Relaxed surfaces of InTi3N2 (P63/mmc)

Miller indices refer to the conventional cell with roughly a = 3.1 Å, c = 18.8 Å. A slab's termination, or an adsorbate's site, needn't be the most stable one. Unless it was free, the lattice is the bulk crystal's, which may come from another functional.

A (0001) slab with OH added as an adsorbate (HIn8N16OTi24), relaxed in r2SCAN with the first 26 atoms held:
50
Lattice="3.0545 5.2905 0 -3.0545 5.2905 0 0 0 33.5239" pbc="T T F"
In 0 0.746 6.128
In 0 6.037 6.128
Ti 0 3.442 8.49
Ti -1.527 6.117 8.539
Ti 1.527 6.117 8.539
Ti 0 8.732 8.49
N -1.527 4.32 9.539
N 1.527 4.32 9.539
N 0 1.712 9.605
N 0 7.003 9.605
Ti 0 5.216 10.803
Ti -1.527 7.875 10.817
Ti 1.527 7.875 10.817
Ti 0 10.506 10.803
N 0 3.461 12.053
N -1.527 6.105 12.052
N 1.527 6.105 12.052
N 0 8.752 12.053
Ti 0 1.697 13.108
Ti -1.527 4.344 13.107
Ti 1.527 4.344 13.107
Ti 0 6.987 13.108
In 0 5.222 15.513
In -1.527 7.867 15.511
In 1.527 7.867 15.511
In 0 10.513 15.513
Ti 0.001 1.696 17.91
Ti -1.528 4.345 17.92
Ti 1.529 4.345 17.92
Ti 0.001 6.989 17.919
N 0.001 3.464 18.982
N -1.527 6.111 18.98
N 1.528 6.111 18.98
N 0.001 8.748 18.963
Ti 0 5.222 20.222
Ti -1.544 7.87 20.224
Ti 1.546 7.871 20.223
Ti 0.001 10.534 20.206
N 0.001 1.704 21.431
N -1.502 4.344 21.45
N 1.504 4.344 21.451
N 0.001 6.979 21.474
Ti 0.001 8.768 22.448
Ti -1.565 6.081 22.538
Ti 1.565 6.081 22.537
Ti 0 3.455 22.608
O 0.002 5.368 23.719
H 0.004 5.348 24.682
In -1.563 2.797 24.959
In 1.562 2.793 24.959
